Relaxed surfaces of Ti5Si4 (P41212)

Miller indices refer to the conventional cell with roughly a = 6.7 Å, c = 12.2 Å. A slab's termination, or an adsorbate's site, needn't be the most stable one. Unless it was free, the lattice is the bulk crystal's, which may come from another functional.

A (110) slab (48 Si and 60 Ti atoms), relaxed in r2SCAN:
108
Lattice="9.4532 0 0 0 12.1566 0 0 0 27.4485" pbc="T T F"
Si 3.585 3.848 7.203
Si 8.947 4.067 7.234
Si 0.507 8.09 7.234
Si 5.868 8.309 7.203
Ti 4.727 6.078 7.45
Ti 6.323 3.49 7.692
Ti 1.593 5.672 7.671
Ti 7.861 6.485 7.671
Ti 3.13 8.667 7.692
Si 1.612 0.72 7.899
Si 7.842 11.437 7.899
Ti 8.759 1.637 8.172
Ti 0.694 10.519 8.172
Ti 3.986 1.584 8.297
Ti 5.467 10.573 8.297
Si 6.366 0.945 8.642
Si 3.087 11.211 8.642
Ti 1.628 3.05 8.894
Ti 7.826 9.107 8.894
Si 6.345 5.224 9.421
Si 3.108 6.933 9.421
Ti 4.001 4.545 9.676
Ti 8.778 4.56 9.722
Ti 0.675 7.596 9.722
Ti 5.453 7.612 9.676
Si 1.635 5.261 10.28
Si 7.818 6.896 10.28
Ti 4.727 0 10.576
Ti 1.636 0.365 10.642
Si 9.151 2.107 10.59
Si 3.481 2.256 10.622
Ti 6.337 2.666 10.638
Ti 3.116 9.49 10.638
Si 5.972 9.9 10.622
Si 0.302 10.049 10.59
Ti 7.817 11.791 10.642
Ti 1.603 3.402 12.113
Si 8.24 3.812 12.089
Si 4.415 3.977 12.082
Ti 0 6.078 12.134
Si 5.038 8.18 12.082
Si 1.214 8.345 12.089
Ti 7.851 8.755 12.113
Ti 6.367 5.699 12.15
Ti 3.086 6.458 12.15
Si 6.35 0.773 12.499
Si 3.103 11.383 12.499
Ti 8.726 1.487 13.017
Ti 4.034 1.559 12.994
Ti 5.419 10.597 12.994
Ti 0.727 10.67 13.017
Si 1.642 0.938 13.403
Si 7.811 11.218 13.403
Ti 6.338 3.039 13.724
Ti 3.116 9.117 13.724
Si 1.642 5.14 14.045
Si 7.811 7.017 14.045
Ti 8.726 4.592 14.431
Ti 0.727 7.565 14.431
Ti 4.034 4.519 14.455
Ti 5.419 7.637 14.455
Si 6.35 5.305 14.95
Si 3.103 6.852 14.95
Ti 0 0 15.314
Ti 6.367 0.38 15.298
Ti 1.603 2.677 15.336
Ti 7.851 9.48 15.336
Ti 3.086 11.777 15.298
Si 4.415 2.102 15.366
Si 8.24 2.266 15.36
Si 1.214 9.89 15.36
Si 5.038 10.055 15.366
Ti 6.337 3.412 16.811
Si 3.481 3.822 16.826
Ti 1.636 5.713 16.807
Ti 7.817 6.444 16.807
Si 5.972 8.335 16.826
Ti 3.116 8.744 16.811
Si 9.151 3.971 16.858
Ti 4.727 6.078 16.873
Si 0.302 8.186 16.858
Si 1.635 0.818 17.169
Si 7.818 11.339 17.169
Ti 8.778 1.518 17.726
Ti 0.675 10.638 17.726
Ti 4.001 1.534 17.773
Ti 5.453 10.623 17.773
Si 6.345 0.855 18.028
Si 3.108 11.302 18.028
Ti 1.628 3.029 18.554
Ti 7.826 9.128 18.554
Si 6.366 5.133 18.806
Si 3.087 7.023 18.806
Ti 3.986 4.495 19.152
Ti 5.467 7.662 19.152
Ti 8.759 4.441 19.276
Ti 0.694 7.716 19.276
Si 1.612 5.359 19.549
Si 7.842 6.798 19.549
Ti 1.593 0.407 19.778
Ti 6.323 2.589 19.757
Ti 3.13 9.568 19.757
Ti 7.861 11.75 19.778
Ti 4.727 0 19.999
Si 8.947 2.012 20.214
Si 3.585 2.231 20.245
Si 5.868 9.926 20.245
Si 0.507 10.145 20.214

A (110) slab (48 Si and 60 Ti atoms), relaxed in r2SCAN:
108
Lattice="9.4532 0 0 0 12.1566 0 0 0 28.8797" pbc="T T F"
Ti 7.898 9.25 7.537
Si 6.461 4.97 7.789
Si 3.075 7.17 7.789
Ti 4.065 4.746 8.047
Ti 8.886 4.488 8.11
Ti 5.447 7.387 8.09
Ti 0.68 7.648 8.134
Si 7.828 6.853 8.478
Si 1.712 5.363 8.595
Si 8.952 1.997 8.837
Si 3.596 2.292 8.761
Si 5.834 9.883 8.759
Si 0.466 10.165 8.771
Ti 4.711 0.019 8.993
Ti 6.318 2.643 9.169
Ti 3.13 9.494 9.16
Ti 1.634 0.512 9.276
Ti 7.818 11.643 9.281
Ti 1.57 3.369 10.351
Si 8.271 3.777 10.433
Si 4.387 3.987 10.408
Ti 0 6.075 10.43
Si 5.075 8.169 10.433
Ti 7.863 8.778 10.365
Ti 6.381 5.684 10.484
Ti 3.098 6.486 10.529
Si 1.187 8.369 10.458
Si 6.313 0.741 10.909
Si 3.123 11.417 10.905
Ti 4.007 1.617 11.296
Ti 5.428 10.551 11.303
Ti 8.709 1.457 11.372
Ti 0.731 10.698 11.36
Si 1.636 0.948 11.842
Si 7.807 11.195 11.838
Ti 6.332 3.034 12.071
Ti 3.12 9.115 12.08
Si 1.643 5.111 12.356
Si 7.816 7.027 12.352
Ti 4.034 4.513 12.798
Ti 8.73 4.591 12.756
Ti 0.73 7.54 12.776
Ti 5.416 7.627 12.81
Si 6.366 5.304 13.271
Si 3.092 6.839 13.28
Ti 6.36 0.377 13.711
Si 4.407 2.089 13.703
Si 8.238 2.265 13.705
Ti 7.851 9.485 13.745
Si 1.205 9.882 13.702
Si 5.048 10.056 13.709
Ti 3.089 11.76 13.699
Ti 9.448 12.151 13.711
Ti 1.609 2.66 13.755
Ti 6.329 3.406 15.135
Ti 3.118 8.739 15.124
Si 3.522 3.804 15.178
Si 9.131 3.978 15.171
Ti 1.637 5.682 15.181
Ti 4.732 6.072 15.169
Ti 7.82 6.456 15.169
Si 0.319 8.167 15.177
Si 5.942 8.343 15.175
Si 1.634 0.761 15.6
Si 7.813 11.383 15.609
Ti 3.997 1.461 16.104
Ti 8.763 1.549 16.07
Ti 0.692 10.591 16.082
Ti 5.45 10.669 16.124
Si 6.364 0.949 16.527
Si 3.084 11.189 16.524
Ti 1.606 3.037 16.8
Ti 7.847 9.113 16.809
Si 6.373 5.117 17.042
Si 3.091 7.027 17.037
Ti 3.995 4.62 17.519
Ti 5.47 7.536 17.508
Ti 8.751 4.473 17.577
Ti 0.72 7.696 17.584
Si 1.603 5.339 17.975
Si 7.867 6.82 17.97
Ti 1.628 0.408 18.35
Si 9.105 2.09 18.447
Si 3.539 2.291 18.421
Si 5.909 9.855 18.447
Ti 7.799 11.762 18.395
Ti 4.727 12.153 18.449
Ti 6.317 2.7 18.515
Ti 3.157 9.447 18.529
Si 0.34 10.065 18.471
Ti 6.362 5.564 19.599
Ti 3.092 6.59 19.604
Ti 1.597 3.416 19.72
Ti 7.862 8.721 19.71
Ti 0.016 6.097 19.887
Si 5.227 8.075 20.043
Si 8.346 3.805 20.121
Si 4.261 4.087 20.109
Si 1.13 8.371 20.119
Si 3.015 11.441 20.285
Si 6.352 0.775 20.402
Ti 4.047 1.57 20.746
Ti 8.733 1.309 20.789
Ti 5.294 10.567 20.77
Ti 0.662 10.824 20.833
Si 1.651 1.092 21.09
Si 7.719 11.049 21.091
Ti 6.281 3.172 21.342

A (101) slab (32 Si and 40 Ti atoms), relaxed in r2SCAN:
72
Lattice="6.6844 0 0 0 13.8731 0 0 0 26.378" pbc="T T F"
Si 5.582 3.33 7.393
Si 4.13 13.562 7.439
Ti 6.323 0.997 7.925
Si 2.117 6.361 7.968
Ti 3.536 2.045 8.092
Si 5.466 9.413 8.446
Ti 1.06 4.126 8.527
Ti 4.295 5.122 8.714
Ti 5.684 12.028 8.789
Ti 1.172 10.021 9.006
Ti 6.662 7.266 9.108
Ti 3.35 8.136 9.264
Ti 2.324 12.939 9.429
Si 3.685 10.648 9.479
Si 1.433 1.732 9.622
Si 4.591 0.302 9.679
Ti 5.537 2.67 10.021
Si 3.077 3.469 10.182
Si 6.323 5.078 10.393
Ti 2.193 5.83 10.614
Si 4.681 6.772 10.829
Si 0.343 11.646 10.841
Si 1.419 8.257 10.921
Ti 6.658 0.327 11.094
Ti 5.686 9.39 11.189
Ti 4.494 12.23 11.421
Ti 3.353 1.292 11.73
Ti 1.026 3.416 11.673
Ti 2.397 10.434 11.689
Si 1.964 12.981 12.068
Ti 4.364 4.442 12.27
Ti 0.032 6.661 12.345
Si 5.747 2.27 12.64
Ti 3.333 7.582 12.864
Si 1.998 5.301 13.134
Si 0.974 8.959 13.169
Si 4.316 10.178 13.209
Si 5.34 13.836 13.244
Ti 6.675 11.555 13.514
Si 2.405 2.994 13.738
Ti 3.375 12.476 14.033
Ti 1.022 0.822 14.108
Si 5.306 6.156 14.31
Ti 0.01 3.972 14.648
Ti 4.368 1.848 14.705
Ti 5.739 8.702 14.689
Ti 1.151 6.907 14.957
Ti 2.344 9.747 15.189
Ti 3.315 4.937 15.284
Si 3.685 7.491 15.537
Si 4.761 10.88 15.457
Si 1.339 12.365 15.549
Ti 5.535 13.307 15.764
Si 2.98 0.186 15.985
Si 6.419 1.794 16.196
Ti 2.195 2.594 16.357
Si 1.249 4.962 16.699
Si 4.775 3.532 16.756
Ti 5.666 6.198 16.949
Si 0.343 8.489 16.899
Ti 0.007 11.001 17.114
Ti 3.32 11.871 17.27
Ti 4.514 9.116 17.372
Ti 2.342 7.109 17.589
Ti 0.953 0.142 17.664
Ti 4.403 1.138 17.851
Si 2.124 9.724 17.932
Ti 0.193 3.219 18.286
Si 5.46 12.776 18.41
Ti 2.981 4.266 18.453
Si 0.788 5.575 18.939
Si 2.24 1.934 18.985

A (100) slab (32 Si and 40 Ti atoms), relaxed in r2SCAN:
72
Lattice="6.6844 0 0 0 12.1566 0 0 0 28.6746" pbc="T T F"
Si 4.392 3.843 7.302
Ti 5.696 1.689 7.681
Ti 2.261 2.591 7.995
Ti 6.506 4.541 8.535
Si 5.469 11.301 8.565
Ti 1.146 12.154 8.758
Si 3.687 0.681 8.904
Ti 3.606 5.677 8.949
Si 5.985 6.976 9.106
Si 2.18 8.189 9.59
Si 0.287 2.252 9.681
Ti 3.322 10.466 9.849
Ti 4.486 3.036 9.882
Si 1.911 4.06 10.061
Ti 6.629 9.562 10.097
Si 5.43 5.298 10.744
Ti 2.357 1.577 10.935
Ti 5.661 0.412 10.994
Ti 4.309 7.614 10.952
Ti 1.07 6.444 11.12
Si 1.381 11.399 11.237
Si 4.684 10.064 11.886
Ti 3.389 4.52 12.002
Ti 6.665 3.406 12.071
Ti 2.177 9.111 12.135
Si 4.282 2.097 12.385
Si 6.341 8.343 12.362
Si 0.967 0.949 12.945
Si 3.05 6.843 13.008
Ti 5.551 6.068 13.227
Ti 0.025 10.692 13.278
Ti 3.311 11.766 13.276
Si 1.399 5.115 13.444
Si 4.685 3.803 14.06
Ti 0.997 7.546 14.318
Ti 4.37 8.734 14.287
Ti 5.688 1.468 14.357
Ti 2.315 2.656 14.388
Si 1.999 9.882 14.614
Si 5.286 11.193 15.23
Ti 6.659 4.613 15.396
Ti 3.374 5.688 15.399
Ti 1.133 12.146 15.447
Si 3.635 0.765 15.666
Si 5.717 7.027 15.73
Si 0.343 2.265 16.312
Si 2.403 8.176 16.29
Ti 4.508 3.033 16.54
Ti 0.019 9.484 16.603
Ti 3.296 10.599 16.673
Si 2 3.986 16.789
Si 5.304 5.321 17.437
Ti 5.614 0.366 17.554
Ti 2.376 1.536 17.722
Ti 1.024 6.49 17.681
Ti 4.327 7.655 17.74
Si 1.255 11.376 17.931
Ti 0.055 3.484 18.578
Si 4.773 10.138 18.614
Ti 3.362 4.388 18.825
Ti 2.198 9.114 18.792
Si 6.397 8.33 18.993
Si 4.505 2.111 19.085
Si 0.699 0.898 19.569
Ti 3.078 11.755 19.725
Si 2.997 6.759 19.77
Ti 5.538 6.075 19.916
Si 1.215 5.223 20.11
Ti 0.178 10.62 20.14
Ti 4.423 8.669 20.679
Ti 0.988 7.767 20.993
Si 2.293 9.921 21.372

A (210) slab (64 Si and 80 Ti atoms), relaxed in r2SCAN:
144
Lattice="12.1566 0 0 0 14.9468 0 0 0 27.5342" pbc="T T F"
Si 8.479 11.608 7.355
Ti 6.117 12.455 7.821
Si 4.005 13.82 8.047
Ti 9.097 9.054 8.318
Ti 7.415 6.306 8.377
Ti 10.709 11.332 8.384
Si 5.179 5.139 8.522
Si 0.812 10.198 8.621
Ti 8.753 13.96 8.57
Ti 4.467 7.586 8.697
Ti 9.53 4.026 8.76
Ti 1.686 12.663 8.806
Si 8.253 1.713 8.938
Ti 5.746 0.503 9.046
Si 10.005 6.65 9.021
Si 5.003 10.122 9.043
Si 0.796 0.224 9.165
Si 4.138 2.746 9.199
Ti 0.343 5.616 9.232
Si 1.929 7.619 9.266
Si 6.811 8.541 9.359
Si 11.258 13.56 9.403
Ti 7.484 10.973 9.673
Ti 10.62 1.073 9.793
Ti 6.608 3.534 9.939
Ti 11.636 8.456 10.033
Ti 1.685 2.425 10.128
Ti 4.616 12.357 10.133
Si 11.507 3.4 10.154
Si 6.979 13.35 10.152
Ti 3.078 14.901 10.163
Ti 3.36 5.064 10.367
Ti 2.638 9.943 10.417
Si 9.847 10.283 10.443
Si 8.341 5.395 10.472
Ti 6.035 6.458 10.771
Ti 12.145 11.449 10.833
Si 3.753 7.644 11.099
Ti 7.64 0.61 11.212
Ti 8.699 8.018 11.216
Si 2.285 12.586 11.19
Ti 9.162 3.023 11.304
Ti 9.514 12.956 11.339
Ti 10.7 5.507 11.386
Si 5.291 14.471 11.449
Si 0.987 4.498 11.5
Ti 4.554 1.912 11.583
Ti 5.687 9.35 11.714
Ti 1.451 6.91 11.817
Ti 0.373 14.322 11.779
Si 5.147 4.305 12.106
Si 8.141 10.66 12.09
Si 10.081 0.648 12.181
Si 0.736 9.308 12.159
Si 2.106 1.275 12.317
Si 4 11.273 12.311
Si 6.873 2.639 12.469
Si 11.187 7.618 12.552
Ti 11.787 2.534 12.799
Ti 7.541 5.049 12.81
Ti 6.462 12.505 12.766
Ti 10.562 10.029 12.856
Si 7.008 7.426 13.098
Si 11.379 12.377 13.143
Ti 4.588 6.451 13.171
Ti 3.39 13.94 13.173
Ti 2.688 3.95 13.344
Ti 3.025 8.941 13.268
Ti 1.576 11.366 13.291
Si 8.341 14.303 13.321
Si 9.898 4.306 13.481
Ti 6.08 0.511 13.715
Ti 0.001 5.468 13.819
Si 3.82 1.673 14.053
Ti 8.766 2.028 14.19
Si 2.262 6.623 14.213
Ti 7.655 9.56 14.243
Ti 9.103 11.985 14.267
Ti 9.468 6.985 14.361
Si 5.3 8.548 14.391
Si 0.93 13.5 14.436
Ti 10.667 14.474 14.363
Ti 1.463 0.93 14.725
Ti 5.709 3.445 14.735
Ti 4.484 10.896 14.678
Ti 0.384 8.42 14.769
Si 5.109 13.307 14.982
Si 0.795 3.34 15.065
Si 8.184 4.704 15.218
Si 10.078 9.652 15.223
Si 11.226 1.674 15.428
Si 4.003 5.33 15.353
Si 2.063 10.265 15.444
Si 6.814 11.618 15.375
Ti 7.529 14.015 15.718
Ti 6.451 6.604 15.756
Ti 11.765 11.575 15.82
Si 7.066 1.481 16.034
Ti 10.633 4.067 15.951
Ti 4.622 0.471 16.148
Si 11.369 6.454 16.085
Ti 3.084 2.955 16.23
Ti 3.435 7.969 16.195
Ti 1.562 5.369 16.322
Si 8.363 8.339 16.344
Ti 2.62 12.907 16.318
Si 9.831 13.282 16.436
Ti 6.067 9.476 16.701
Ti 12.114 14.467 16.763
Si 2.262 0.584 17.062
Si 3.769 10.642 17.091
Ti 8.716 10.983 17.117
Ti 9.438 0.915 17.168
Si 5.428 2.579 17.38
Ti 7.763 3.553 17.406
Ti 9.156 6.024 17.372
Si 0.901 7.575 17.382
Ti 10.694 8.568 17.402
Ti 5.557 12.469 17.502
Ti 0.53 2.445 17.595
Ti 4.542 4.905 17.741
Ti 1.406 9.953 17.861
Si 5.18 7.366 18.131
Si 0.733 12.384 18.175
Ti 6.422 0.363 18.302
Si 10.216 3.232 18.335
Si 8.008 13.307 18.268
Si 6.874 5.755 18.369
Ti 11.825 5.476 18.488
Si 11.081 10.803 18.491
Si 3.926 14.276 18.513
Si 2.174 4.266 18.596
Ti 7.764 8.262 18.728
Ti 3.451 1.952 18.774
Ti 10.546 13.34 18.838
Si 6.891 10.727 18.913
Si 11.257 0.84 19.012
Ti 2.675 6.965 18.964
Ti 4.631 9.593 19.15
Ti 3.018 11.872 19.217
Ti 1.337 14.62 19.157
Si 10.083 7.105 19.487
Ti 0.039 8.471 19.713
Si 2.401 9.318 20.179

A (302) slab (80 Si and 100 Ti atoms), relaxed in r2SCAN:
180
Lattice="6.6844 0 0 0 38.8429 0 0 0 26.2924" pbc="T T F"
Si 5.565 4.232 7.316
Si 2.094 7.327 7.519
Si 5.455 10.478 7.595
Ti 5.656 13.188 7.711
Si 4.12 0.614 7.806
Si 1.712 16.364 8.049
Ti 6.311 1.978 8.135
Ti 1.144 11.112 8.123
Si 4.315 15.467 8.065
Ti 3.526 3.037 8.174
Ti 5.771 17.624 8.184
Si 3.389 18.039 8.201
Ti 1.045 5.167 8.341
Ti 2.251 13.876 8.311
Ti 4.277 6.181 8.403
Si 3.665 11.767 8.431
Ti 6.63 8.39 8.523
Ti 3.345 9.245 8.575
Si 5.612 28.941 9.192
Si 2.149 32.183 9.256
Si 5.474 35.395 9.323
Ti 5.65 38.069 9.329
Ti 1.23 18.379 9.549
Ti 6.606 15.428 9.55
Si 1.42 2.922 9.725
Ti 0.067 21.694 9.655
Si 0.284 12.896 9.755
Ti 1.161 36.108 9.803
Ti 2.325 0.219 9.857
Si 4.005 25.357 9.902
Si 4.582 1.491 9.954
Ti 5.523 3.9 10.002
Si 1.046 24.032 9.987
Si 3.061 4.719 10.065
Si 6.308 6.352 10.069
Ti 6.385 26.655 10.147
Ti 3.522 27.854 10.086
Ti 1.07 30.031 10.126
Ti 2.18 7.123 10.203
Si 1.405 9.571 10.205
Ti 4.463 13.612 10.181
Ti 4.303 19.44 10.212
Ti 3.254 22.682 10.248
Ti 4.325 31.01 10.151
Ti 0.021 33.312 10.228
Ti 3.336 34.205 10.247
Si 3.676 36.754 10.194
Si 4.662 8.083 10.301
Ti 5.656 10.721 10.334
Ti 3.405 16.434 10.341
Ti 2.381 11.828 10.697
Si 1.956 20.495 10.677
Si 1.899 14.377 10.827
Si 5.882 17.575 10.816
Ti 6.648 1.694 11.35
Ti 5.623 24.131 11.45
Si 0.326 37.96 11.409
Ti 1.009 4.857 11.549
Si 5.258 21.538 11.603
Si 1.416 27.86 11.651
Ti 0.016 8.172 11.816
Si 5.373 15.392 11.801
Si 2.386 18.404 11.799
Si 6.341 31.297 11.804
Ti 3.336 2.738 11.862
Ti 5.531 28.834 11.856
Si 3.074 29.667 11.867
Ti 2.209 32.094 11.922
Si 1.426 34.572 11.893
Ti 4.478 38.608 11.91
Ti 4.351 5.947 12.017
Ti 2.24 25.233 11.986
Si 4.576 26.425 11.976
Si 4.698 33.059 11.965
Ti 5.689 35.743 12.032
Ti 3.32 9.158 12.221
Si 4.31 11.81 12.237
Ti 1.091 22.387 12.152
Si 0.965 10.555 12.364
Ti 6.674 13.187 12.413
Ti 2.373 36.853 12.405
Si 1.951 0.595 12.459
Ti 1.033 16.362 12.54
Ti 0.015 19.546 12.493
Si 5.732 3.823 12.644
Si 3.614 23.064 12.689
Si 1.982 6.915 12.769
Ti 3.385 14.194 12.78
Ti 4.395 17.484 12.915
Ti 3.297 20.544 12.89
Ti 6.64 26.815 13.403
Ti 1.053 29.875 13.377
Si 5.324 1.601 13.523
Ti 0.042 33.164 13.512
Si 2.389 4.693 13.648
Si 0.272 24.294 13.604
Si 5.294 7.921 13.833
Ti 3.357 27.812 13.799
Ti 4.375 30.997 13.752
Ti 5.716 10.506 13.888
Ti 3.332 34.172 13.879
Si 4.307 36.804 13.929
Ti 4.433 24.972 14.141
Si 0.968 35.549 14.056
Ti 6.663 38.201 14.072
Ti 1.009 2.568 14.275
Ti 2.347 11.616 14.26
Si 1.355 14.3 14.327
Si 1.233 20.934 14.316
Ti 5.582 22.126 14.306
Ti 6.678 5.777 14.43
Ti 1.135 8.751 14.382
Si 4.768 12.787 14.399
Ti 5.552 15.265 14.371
Si 6.416 17.692 14.426
Ti 2.189 18.525 14.436
Ti 3.359 0.344 14.476
Si 2.999 16.061 14.488
Si 5.728 28.955 14.493
Si 2.031 31.967 14.491
Si 4.758 19.498 14.641
Ti 4.351 3.659 14.744
Si 1.915 25.82 14.689
Ti 2.281 23.228 14.843
Ti 3.306 6.821 14.942
Si 3.668 9.399 14.884
Si 2.539 29.783 15.476
Si 5.241 32.982 15.465
Si 5.298 26.864 15.615
Ti 5.723 35.531 15.596
Si 1.32 0.433 15.991
Ti 6.678 13.154 16.045
Ti 6.596 24.677 16.044
Ti 0.063 30.925 15.951
Ti 2.314 36.638 15.958
Ti 5.522 1.393 16.089
Si 0.334 10.605 16.099
Ti 3.364 14.046 16.064
Ti 0.983 16.348 16.141
Ti 3.043 20.704 16.146
Ti 0.961 27.919 16.08
Ti 1.121 33.747 16.112
Si 4.748 37.787 16.087
Si 2.966 2.163 16.223
Si 6.404 3.797 16.228
Ti 4.412 17.327 16.166
Ti 0.18 19.505 16.206
Ti 2.181 4.615 16.29
Si 1.239 7.025 16.338
Si 4.388 23.327 16.306
Ti 5.667 8.297 16.436
Si 0.663 22.002 16.391
Ti 4.503 11.25 16.49
Si 3.626 34.462 16.537
Si 4.762 5.594 16.567
Ti 3.409 25.665 16.637
Ti 4.572 28.98 16.743
Ti 3.264 31.931 16.742
Ti 2.308 9.29 16.963
Si 2.131 11.964 16.97
Si 5.491 15.176 17.037
Si 2.27 18.417 17.101
Ti 0.003 38.114 17.717
Ti 3.288 0.126 17.77
Ti 0.935 2.335 17.889
Si 0.323 35.592 17.861
Ti 4.387 3.349 17.951
Ti 5.593 33.483 17.981
Ti 0.184 5.478 18.118
Si 0.047 29.32 18.091
Ti 2.429 29.735 18.109
Ti 2.969 6.537 18.158
Si 5.055 30.994 18.244
Si 0.973 31.892 18.227
Ti 4.486 36.246 18.169
Si 0.778 7.902 18.486
Ti 2.314 34.171 18.582
Si 2.113 36.88 18.697
Si 5.436 1.188 18.773
Si 2.223 4.284 18.977

A (201) slab (64 Si and 80 Ti atoms), relaxed in r2SCAN:
144
Lattice="6.6844 0 0 0 25.2153 0 0 0 27.557" pbc="T T F"
Ti 5.635 1.698 7.402
Si 1.784 4.998 7.511
Ti 5.805 6.156 7.469
Si 3.426 6.741 7.53
Si 4.333 4.04 7.561
Si 5.441 24.192 7.554
Si 2.09 20.98 7.822
Ti 2.267 2.492 7.928
Si 5.566 17.779 7.999
Ti 1.125 24.903 8.009
Si 3.648 0.356 8.25
Ti 3.312 23.052 8.629
Ti 6.628 22.183 8.682
Ti 1.262 7.164 8.799
Ti 0.101 10.668 8.765
Ti 4.269 19.882 8.81
Si 4.001 14.248 8.889
Ti 1.019 18.907 8.863
Ti 6.637 4.161 9.036
Si 1.089 12.972 9.02
Ti 3.48 16.746 8.961
Ti 6.373 15.575 9.073
Ti 3.289 11.579 9.321
Ti 4.322 8.298 9.431
Si 0.28 1.635 9.45
Ti 3.423 5.237 9.748
Ti 4.471 2.381 9.815
Si 1.96 9.405 9.79
Si 5.902 6.435 10.092
Si 1.389 23.548 10.226
Ti 5.644 24.724 10.242
Si 1.91 3.202 10.378
Si 6.287 20.304 10.439
Ti 2.358 0.64 10.485
Ti 5.668 13.132 10.494
Si 1.381 16.862 10.53
Ti 2.157 21.091 10.487
Si 4.639 22.054 10.454
Si 3.025 18.672 10.633
Si 5.309 10.524 10.719
Ti 5.491 17.848 10.679
Si 4.558 15.44 10.909
Si 2.398 7.358 11.039
Ti 2.233 14.243 10.969
Ti 1.133 11.398 11.248
Si 5.415 4.316 11.265
Ti 0.049 8.558 11.687
Si 3.668 12.09 11.729
Ti 1.086 5.338 11.914
Si 4.284 0.794 12.016
Ti 3.32 9.577 11.976
Ti 6.673 22.32 11.97
Ti 6.666 2.145 12.062
Ti 0.977 18.988 12.102
Ti 4.41 6.486 12.185
Ti 3.416 3.23 12.313
Ti 6.609 15.896 12.318
Ti 3.293 23.333 12.256
Si 0.952 24.751 12.282
Ti 4.324 20.139 12.418
Si 0.261 13.379 12.687
Ti 3.321 16.944 12.669
Ti 4.442 14.069 13.119
Si 1.957 21.161 13.058
Si 5.696 18.132 13.341
Ti 5.657 11.203 13.441
Si 1.35 10.026 13.462
Si 1.907 14.944 13.564
Si 6.431 6.802 13.661
Ti 2.239 7.612 13.683
Si 4.756 8.576 13.725
Si 1.414 3.418 13.832
Ti 2.31 12.373 13.802
Ti 5.652 24.836 13.755
Ti 5.581 4.382 13.874
Si 3.089 5.192 13.896
Si 5.249 22.265 13.993
Ti 2.315 0.791 14.116
Si 4.692 1.968 14.095
Si 2.354 19.077 14.216
Ti 1.1 23.141 14.438
Si 5.299 16.048 14.499
Ti 6.663 20.266 14.888
Si 3.603 23.831 14.87
Ti 0.982 17.071 15.139
Ti 0.073 8.765 15.244
Ti 3.267 21.313 15.239
Si 4.295 12.458 15.275
Ti 6.635 13.876 15.301
Ti 1.068 5.508 15.372
Ti 3.324 9.849 15.495
Si 0.942 11.2 15.541
Ti 4.319 18.222 15.455
Ti 6.662 2.418 15.581
Ti 4.428 6.656 15.643
Ti 3.331 14.89 15.587
Si 0.326 25.119 15.828
Ti 3.391 3.436 15.87
Ti 4.476 0.596 16.309
Si 2.073 7.678 16.292
Si 5.74 4.636 16.518
Si 1.216 21.77 16.648
Ti 5.575 22.967 16.588
Si 1.967 1.47 16.838
Si 6.368 18.537 16.924
Ti 2.149 19.362 16.878
Si 4.723 20.348 17.027
Ti 5.7 11.355 17.072
Si 1.297 15.155 17.103
Ti 5.499 16.118 17.07
Si 2.945 16.906 17.118
Ti 2.325 24.077 17.063
Si 5.252 8.792 17.179
Ti 2.302 12.486 17.315
Si 4.731 13.661 17.331
Si 2.56 5.559 17.465
Ti 1.129 9.614 17.742
Si 5.303 2.589 17.767
Ti 0.08 6.757 17.809
Ti 0.98 3.696 18.126
Si 3.623 10.359 18.107
Ti 6.632 0.415 18.236
Ti 3.295 7.833 18.521
Ti 3.031 21.634 18.484
Si 4.432 24.238 18.537
Ti 0.138 20.463 18.596
Ti 0.926 17.327 18.747
Ti 4.362 18.302 18.694
Si 0.659 22.961 18.668
Ti 3.443 1.326 18.792
Ti 4.604 4.83 18.758
Ti 6.654 14.158 18.928
Ti 3.286 15.027 18.875
Si 0.306 11.638 19.307
Ti 4.467 12.306 19.548
Ti 5.609 9.502 19.629
Si 2.224 19.43 19.558
Si 5.432 16.229 19.735
Si 0.083 5.253 20.027
Si 5.126 6.996 20.046
Si 0.991 7.954 19.996
Si 2.099 13.017 20.003
Ti 2.462 5.838 20.088
Ti 2.292 10.296 20.155
